Relaxed structures: Fm-3m PrH2(111) on I-42d CaGeN2(101)

7 cells of PrH2(111) on 4 of CaGeN2(101), with [2-31] along [1-1-1]; the film is strained by +4.9% and −0.7% in the plane and −0.7% along its normal. The learned potential PET-MAD placed the film on the substrate, for up to three pairs of terminations. DFT then relaxed up to 6 Å on each side of the interface, with the rest of the substrate held and the rest of the film rigid, and the same atoms of each slab alone.

The interface (40 Ca, 40 Ge, 56 H, 80 N and 28 Pr atoms), relaxed in r2SCAN+rVV10:
244
Lattice="-4.7829 9.2816 0 -10.4415 0 0 0 0 48" pbc="T T F"
N -6.64 3.021 7.128
N -14.252 7.662 7.128
Ca -4.53 2.388 7.28
Ca -12.143 7.029 7.28
Ca -8.537 1.964 7.626
Ca -5.708 6.604 7.626
N -9.673 4.032 8.588
N -4.566 4.296 8.577
N -6.843 8.672 8.588
N -12.178 8.937 8.577
Ge -6.393 3.809 8.739
Ge -14.005 8.45 8.739
Ge -11.408 3.921 8.992
Ge -8.579 8.562 8.992
N -4.733 0.785 9.18
N -12.345 5.426 9.18
N -9.923 0.73 9.44
N -7.094 5.37 9.44
Ge -1.284 0.72 9.725
Ge -8.896 5.361 9.725
Ge -6.537 0.735 9.776
N -1.768 2.534 9.785
Ge -3.708 5.375 9.776
N -9.381 7.174 9.785
N -6.872 2.538 10.062
N -4.043 7.179 10.062
Ca -3.96 2.374 10.734
Ca -11.572 7.015 10.734
Ca -9.109 2.42 10.868
Ca -6.28 7.061 10.868
N -1.996 0.127 11.366
N -4.175 4.627 11.423
N -9.608 4.768 11.366
N -11.787 9.268 11.423
Ca -6.458 3.982 11.917
Ca -14.07 8.622 11.917
Ca -11.823 3.974 11.979
Ca -8.994 8.615 11.979
N -10.169 1.425 12.806
N -4.948 1.425 12.806
N -12.56 6.066 12.806
N -7.34 6.066 12.806
Ge -6.737 0.924 13.003
Ge -1.516 0.924 13.003
Ge -9.128 5.565 13.003
Ge -3.907 5.565 13.003
N -7.559 2.513 13.542
N -2.338 2.513 13.542
N -9.95 7.153 13.542
N -4.729 7.153 13.542
Ge -9.347 2.516 14.081
Ge -4.126 2.516 14.081
Ge -11.738 7.156 14.081
Ge -6.518 7.156 14.081
N -9.721 4.335 14.278
N -4.5 4.335 14.278
N -12.112 8.976 14.278
N -6.892 8.976 14.278
Ca -11.957 4.107 15.158
Ca -6.737 4.107 15.158
Ca -14.349 8.748 15.158
Ca -9.128 8.748 15.158
N -9.94 1.79 15.696
N -4.719 1.79 15.696
N -12.331 6.43 15.696
N -7.111 6.43 15.696
Ca -6.956 1.058 16.235
Ca -1.735 1.058 16.235
Ca -9.347 5.698 16.235
Ca -4.126 5.698 16.235
N -7.777 3.15 17.114
N -2.557 3.15 17.114
N -10.169 7.791 17.114
N -4.948 7.791 17.114
Ge -9.566 2.649 17.312
Ge -4.345 2.649 17.312
Ge -11.957 7.29 17.312
Ge -6.737 7.29 17.312
N -10.388 4.237 17.85
N -5.167 4.237 17.85
N -12.779 8.878 17.85
N -7.558 8.878 17.85
Ge -12.176 4.24 18.389
Ge -6.955 4.24 18.389
Ge -14.568 8.881 18.389
Ge -9.347 8.881 18.389
N -10.159 1.419 18.586
N -4.938 1.419 18.586
N -12.55 6.06 18.586
N -7.329 6.06 18.586
Ca -7.174 1.191 19.466
Ca -1.954 1.191 19.466
Ca -9.566 5.832 19.466
Ca -4.345 5.832 19.466
N -7.548 3.514 20.005
N -2.328 3.514 20.005
N -9.94 8.155 20.005
N -4.719 8.155 20.005
Ca -9.785 2.783 20.543
Ca -4.564 2.783 20.543
Ca -12.176 7.423 20.543
Ca -6.955 7.423 20.543
N -8.215 0.234 21.423
N -2.994 0.234 21.423
N -10.607 4.875 21.423
N -5.386 4.875 21.423
Ge -12.395 4.374 21.62
Ge -7.174 4.374 21.62
Ge -14.787 9.015 21.62
Ge -9.566 9.015 21.62
N -10.825 1.322 22.159
N -5.605 1.322 22.159
N -13.217 5.962 22.159
N -7.996 5.962 22.159
Ge -7.393 1.325 22.697
Ge -2.173 1.325 22.697
Ge -9.785 5.965 22.697
Ge -4.564 5.965 22.697
N -7.767 3.144 22.895
N -2.546 3.144 22.895
N -10.159 7.785 22.895
N -4.938 7.785 22.895
Ca -4.723 2.865 23.883
Ca -10.002 2.981 23.926
Ca -12.319 7.537 23.887
Ca -7.149 7.629 23.905
N -7.866 0.577 24.327
N -2.818 0.664 24.318
N -5.044 5.209 24.329
N -10.47 5.293 24.334
Ca -12.784 4.639 24.605
Ca -7.373 4.581 24.663
Ca -14.946 9.229 24.698
Ca -9.887 9.23 24.689
N -8.241 6.54 25.8
Ge -2.418 1.532 25.935
N -11.03 1.913 25.884
N -5.809 1.915 25.926
Ge -4.811 6.171 25.935
N -13.416 6.577 25.928
Ge -7.641 1.474 25.972
Ge -10.055 6.14 25.971
N -5.725 7.766 26.076
N -8.48 3.112 26.182
N -3.276 3.156 26.215
N -10.856 7.79 26.288
Ge -4.954 3.174 27.062
Ge -7.352 7.69 27.108
Ge -12.527 7.774 27.12
N -8.387 0.225 27.16
Ge -10.088 2.998 27.188
N -2.895 0.302 27.26
N -5.386 4.975 27.253
N -10.479 4.879 27.362
Ca -0.304 0.111 27.615
Ca -12.893 4.907 27.571
Ca -7.784 4.935 27.588
Ca -5.173 0.324 27.715
N -5.149 2.524 28.795
N -12.517 7.037 28.877
H -2.509 4.215 29.627
H -5.179 8.145 29.608
H -8.236 5.135 29.731
H -9.181 9.037 29.765
H -7.763 1.213 29.925
Pr -10.615 4.771 30.001
Pr -3.35 2.037 30.227
Pr -3.829 6.2 30.334
Pr -6.785 3.236 30.392
Pr -7.496 7.459 30.373
Pr -11.398 8.542 30.486
Pr -9.95 0.984 30.575
H -11.514 2.768 30.888
H -6.097 5.628 31.007
H -9.77 6.847 31.027
H -1.873 0.29 31.063
H -9.111 3.114 31.076
H -5.474 1.5 31.246
H -13.594 8.261 31.251
H -4.133 3.992 31.483
H -12.238 5.818 31.47
H -3.265 2.034 32.688
H -6.854 3.402 32.746
H -10.55 4.702 32.698
H -3.859 6.159 32.735
H -7.509 7.365 32.748
H -10.102 0.841 32.834
H -11.227 8.606 32.796
Pr -2.421 4.304 33.409
Pr -1.915 0.23 33.539
Pr -9.139 2.983 33.547
Pr -6.075 5.608 33.513
Pr -9.727 6.868 33.525
Pr -5.53 1.535 33.559
Pr -13.492 8.294 33.589
H -7.786 1.131 34.328
H -11.47 2.499 34.251
H -4.642 3.762 34.277
H -8.308 5.105 34.292
H -12.041 6.417 34.272
H -5.268 7.754 34.321
H -8.919 9.034 34.307
H -1.869 0.257 35.869
H -5.535 1.583 35.869
H -9.202 2.909 35.869
H -2.427 4.235 35.869
H -6.094 5.561 35.869
H -9.76 6.887 35.869
H -13.427 8.213 35.869
Pr -7.794 1.095 36.697
Pr -11.461 2.421 36.697
Pr -4.686 3.747 36.697
Pr -8.353 5.073 36.697
Pr -12.019 6.399 36.697
Pr -5.244 7.725 36.697
Pr -8.911 9.051 36.697
H -10.056 0.616 37.539
H -3.281 1.942 37.539
H -6.948 3.268 37.539
H -10.614 4.594 37.539
H -3.839 5.92 37.539
H -7.506 7.246 37.539
H -11.173 8.572 37.539
H -7.791 1.1 39.16
H -11.458 2.426 39.16
H -4.683 3.752 39.16
H -8.35 5.078 39.16
H -12.016 6.404 39.16
H -5.241 7.73 39.16
H -8.908 9.056 39.16
Pr -10.049 0.614 39.885
Pr -3.274 1.94 39.885
Pr -6.941 3.266 39.885
Pr -10.608 4.592 39.885
Pr -3.833 5.918 39.885
Pr -7.499 7.243 39.885
Pr -11.166 8.569 39.885
H -1.866 0.143 40.776
H -5.533 1.469 40.776
H -9.199 2.795 40.776
H -2.425 4.12 40.776
H -6.091 5.446 40.776
H -9.758 6.772 40.776
H -13.424 8.098 40.776

The strained slab of Fm-3m PrH2(111) alone (56 H and 28 Pr atoms), relaxed in r2SCAN+rVV10:
84
Lattice="-4.7829 9.2816 0 -10.4415 0 0 0 0 25.6" pbc="T T F"
H -9.794 0.639 7.247
H -6.003 1.965 7.247
H -2.211 3.291 7.247
H -8.861 4.617 7.247
H -5.069 5.943 7.247
H -11.719 7.269 7.247
H -7.928 8.595 7.247
Pr -7.557 0.204 8.165
Pr -3.765 1.53 8.165
Pr -10.415 2.856 8.165
Pr -6.623 4.182 8.165
Pr -13.273 5.508 8.165
Pr -9.482 6.834 8.165
Pr -5.69 8.16 8.165
H -1.51 1.107 8.8
H -8.159 2.433 8.8
H -4.368 3.76 8.8
H -11.018 5.085 8.8
H -7.226 6.411 8.8
H -13.876 7.737 8.8
H -10.084 9.063 8.8
H -7.525 0.219 10.459
H -3.733 1.545 10.459
H -10.383 2.871 10.459
H -6.592 4.197 10.459
H -13.242 5.522 10.459
H -9.45 6.848 10.459
H -5.658 8.174 10.459
Pr -1.479 1.118 11.23
Pr -8.129 2.444 11.23
Pr -4.337 3.77 11.23
Pr -10.987 5.096 11.23
Pr -7.195 6.422 11.23
Pr -13.845 7.748 11.23
Pr -10.054 9.073 11.23
H -9.668 0.691 12.038
H -5.877 2.017 12.039
H -2.085 3.342 12.038
H -8.735 4.668 12.038
H -4.943 5.994 12.038
H -11.593 7.32 12.038
H -7.801 8.646 12.038
H -1.48 1.126 13.605
H -8.13 2.452 13.605
H -4.338 3.778 13.605
H -10.988 5.104 13.605
H -7.196 6.43 13.605
H -13.846 7.756 13.605
H -10.054 9.082 13.605
Pr -9.664 0.706 14.434
Pr -5.872 2.032 14.434
Pr -2.081 3.358 14.434
Pr -8.731 4.684 14.434
Pr -4.939 6.01 14.434
Pr -11.589 7.336 14.434
Pr -7.797 8.662 14.434
H -7.416 0.284 15.275
H -3.624 1.61 15.275
H -10.274 2.936 15.275
H -6.482 4.262 15.275
H -13.132 5.588 15.275
H -9.341 6.914 15.275
H -5.549 8.24 15.275
H -9.667 0.701 16.897
H -5.876 2.027 16.897
H -2.084 3.353 16.897
H -8.734 4.679 16.897
H -4.942 6.005 16.897
H -11.592 7.331 16.897
H -7.801 8.657 16.897
Pr -7.411 0.279 17.621
Pr -3.619 1.605 17.621
Pr -10.269 2.931 17.621
Pr -6.477 4.257 17.621
Pr -13.127 5.583 17.621
Pr -9.335 6.909 17.621
Pr -5.544 8.235 17.621
H -1.377 1.177 18.512
H -8.027 2.502 18.512
H -4.235 3.828 18.512
H -10.885 5.154 18.512
H -7.093 6.48 18.512
H -13.743 7.806 18.512
H -9.951 9.132 18.512

The interface (40 Ca, 40 Ge, 56 H, 80 N and 28 Pr atoms), relaxed in r2SCAN+rVV10:
244
Lattice="-4.7829 9.2816 0 -10.4415 0 0 0 0 48" pbc="T T F"
Ca -5.76 1.065 7.072
N -6.769 2.974 7.141
Ca -13.372 5.706 7.072
N -3.939 7.614 7.141
Ca -8.799 2.123 7.662
Ca -5.97 6.764 7.662
N -4.592 4.623 8.427
N -12.204 9.264 8.427
Ge -6.302 3.836 8.655
N -9.71 4.057 8.682
Ge -13.914 8.477 8.655
N -6.881 8.697 8.682
Ge -11.428 3.895 9.119
Ge -8.599 8.536 9.119
N -4.779 0.741 9.261
N -12.391 5.381 9.261
N -9.93 0.743 9.409
N -7.101 5.384 9.409
Ge -1.266 0.715 9.805
Ge -6.589 0.816 9.85
Ge -8.878 5.356 9.805
Ge -3.76 5.457 9.85
N -1.736 2.525 9.978
N -9.348 7.166 9.978
N -6.707 2.641 10.112
N -3.878 7.282 10.112
Ca -4.024 2.41 10.705
Ca -11.636 7.051 10.705
Ca -9.054 2.386 10.916
Ca -6.225 7.027 10.916
N -7.098 0.049 11.448
N -1.935 0.066 11.443
N -9.547 4.707 11.443
N -4.268 4.69 11.448
Ca -6.487 3.998 11.984
Ca -14.099 8.639 11.984
Ca -11.767 3.96 12.067
Ca -8.937 8.6 12.067
N -10.169 1.425 12.859
N -4.948 1.425 12.859
N -12.56 6.066 12.859
N -7.34 6.066 12.859
Ge -6.737 0.924 13.056
Ge -1.516 0.924 13.056
Ge -9.128 5.565 13.056
Ge -3.907 5.565 13.056
N -7.559 2.513 13.595
N -2.338 2.513 13.595
N -9.95 7.153 13.595
N -4.729 7.153 13.595
Ge -9.347 2.516 14.133
Ge -4.126 2.516 14.133
Ge -11.738 7.156 14.133
Ge -6.518 7.156 14.133
N -9.721 4.335 14.331
N -4.5 4.335 14.331
N -12.112 8.976 14.331
N -6.892 8.976 14.331
Ca -11.957 4.107 15.21
Ca -6.737 4.107 15.21
Ca -14.349 8.748 15.21
Ca -9.128 8.748 15.21
N -9.94 1.79 15.749
N -4.719 1.79 15.749
N -12.331 6.43 15.749
N -7.111 6.43 15.749
Ca -6.956 1.058 16.287
Ca -1.735 1.058 16.287
Ca -9.347 5.698 16.287
Ca -4.126 5.698 16.287
N -7.777 3.15 17.167
N -2.557 3.15 17.167
N -10.169 7.791 17.167
N -4.948 7.791 17.167
Ge -9.566 2.649 17.364
Ge -4.345 2.649 17.364
Ge -11.957 7.29 17.364
Ge -6.737 7.29 17.364
N -10.388 4.237 17.903
N -5.167 4.237 17.903
N -12.779 8.878 17.903
N -7.558 8.878 17.903
Ge -12.176 4.24 18.442
Ge -6.955 4.24 18.442
Ge -14.568 8.881 18.442
Ge -9.347 8.881 18.442
N -10.159 1.419 18.639
N -4.938 1.419 18.639
N -12.55 6.06 18.639
N -7.329 6.06 18.639
Ca -7.174 1.191 19.519
Ca -1.954 1.191 19.519
Ca -9.566 5.832 19.519
Ca -4.345 5.832 19.519
N -7.548 3.514 20.057
N -2.328 3.514 20.057
N -9.94 8.155 20.057
N -4.719 8.155 20.057
Ca -9.785 2.783 20.596
Ca -4.564 2.783 20.596
Ca -12.176 7.423 20.596
Ca -6.955 7.423 20.596
N -8.215 0.234 21.475
N -2.994 0.234 21.475
N -10.607 4.875 21.475
N -5.386 4.875 21.475
Ge -12.395 4.374 21.673
Ge -7.174 4.374 21.673
Ge -14.787 9.015 21.673
Ge -9.566 9.015 21.673
N -10.825 1.322 22.211
N -5.605 1.322 22.211
N -13.217 5.962 22.211
N -7.996 5.962 22.211
Ge -7.393 1.325 22.75
Ge -2.173 1.325 22.75
Ge -9.785 5.965 22.75
Ge -4.564 5.965 22.75
N -7.767 3.144 22.947
N -2.546 3.144 22.947
N -10.159 7.785 22.947
N -4.938 7.785 22.947
Ca -4.713 2.902 23.901
Ca -7.173 7.591 23.948
Ca -9.957 3 23.974
Ca -12.346 7.524 23.988
N -10.459 5.298 24.348
N -7.956 0.562 24.386
N -2.789 0.638 24.393
N -4.984 5.244 24.398
Ca -10.322 0.001 24.668
Ca -12.756 4.605 24.737
Ca -9.874 9.251 24.672
Ca -7.254 4.54 24.813
N -11.069 1.944 25.88
N -5.817 1.922 25.873
Ge -10.014 6.169 25.933
N -8.195 6.589 25.869
Ge -7.632 1.465 26.008
Ge -2.445 1.531 26.034
Ge -4.816 6.148 26.067
N -13.406 6.494 26.137
N -8.51 3.076 26.172
N -10.866 7.783 26.229
N -3.296 3.165 26.336
N -5.646 7.795 26.278
Ge -5.022 3.16 27.079
N -5.687 4.871 27.111
Ge -10.124 3.047 27.175
Ge -12.441 7.703 27.224
Ge -7.311 7.725 27.235
N -10.443 4.936 27.272
N -8.073 0.253 27.436
N -2.9 0.324 27.414
Ca -5.308 0.312 27.621
Ca -7.969 4.885 27.627
Ca -10.545 0.301 27.666
Ca -12.678 4.8 27.782
N -5.309 2.479 28.798
N -12.295 7.06 29.004
H -2.171 3.499 29.685
H -8.649 4.544 29.742
H -10.077 8.973 29.682
H -9.992 0.427 29.801
H -4.96 5.931 29.858
Pr -7.616 0.032 30.166
Pr -3.672 1.537 30.219
Pr -9.617 6.774 30.185
Pr -6.339 4.028 30.346
Pr -10.367 2.85 30.443
Pr -5.828 7.983 30.606
Pr -13.284 5.654 30.729
H -8.137 8.51 30.888
H -8.116 2.373 31.003
H -1.442 1.099 31.096
H -10.967 5.072 31.145
H -7.313 6.217 31.067
H -4.201 3.689 31.214
H -13.937 7.838 31.255
H -5.796 1.38 31.492
H -11.132 7.862 31.54
H -9.386 6.763 32.631
H -7.61 0.179 32.742
H -3.673 1.5 32.709
H -6.525 4.066 32.724
H -10.341 2.835 32.802
H -5.724 8.164 32.86
H -13.174 5.576 33.003
Pr -10.099 9.037 33.422
Pr -8.121 2.376 33.52
Pr -7.17 6.292 33.542
Pr -1.464 1.146 33.568
Pr -4.276 3.75 33.594
Pr -10.93 5.02 33.58
Pr -13.905 7.773 33.612
H -9.672 0.699 34.346
H -5.837 1.949 34.302
H -8.693 4.603 34.317
H -11.572 7.313 34.302
H -7.843 8.587 34.268
H -2.05 3.333 34.352
H -4.941 5.947 34.361
H -1.449 1.093 35.896
H -8.099 2.419 35.896
H -4.307 3.745 35.896
H -10.957 5.071 35.896
H -7.165 6.397 35.896
H -13.815 7.723 35.896
H -10.024 9.049 35.896
Pr -9.634 0.673 36.724
Pr -5.842 1.999 36.724
Pr -2.05 3.325 36.724
Pr -8.7 4.651 36.724
Pr -4.909 5.977 36.724
Pr -11.558 7.303 36.724
Pr -7.767 8.628 36.724
H -7.386 0.251 37.565
H -3.594 1.577 37.565
H -10.244 2.903 37.565
H -6.452 4.229 37.565
H -13.102 5.555 37.565
H -9.31 6.881 37.565
H -5.519 8.207 37.565
H -9.637 0.668 39.187
H -5.845 1.994 39.187
H -2.054 3.32 39.187
H -8.703 4.646 39.187
H -4.912 5.972 39.187
H -11.562 7.298 39.187
H -7.77 8.623 39.187
Pr -7.38 0.246 39.911
Pr -3.589 1.572 39.911
Pr -10.239 2.898 39.911
Pr -6.447 4.224 39.911
Pr -13.097 5.55 39.911
Pr -9.305 6.876 39.911
Pr -5.513 8.202 39.911
H -1.346 1.143 40.802
H -7.996 2.469 40.802
H -4.205 3.795 40.802
H -10.854 5.121 40.802
H -7.063 6.447 40.802
H -13.713 7.773 40.802
H -9.921 9.099 40.802
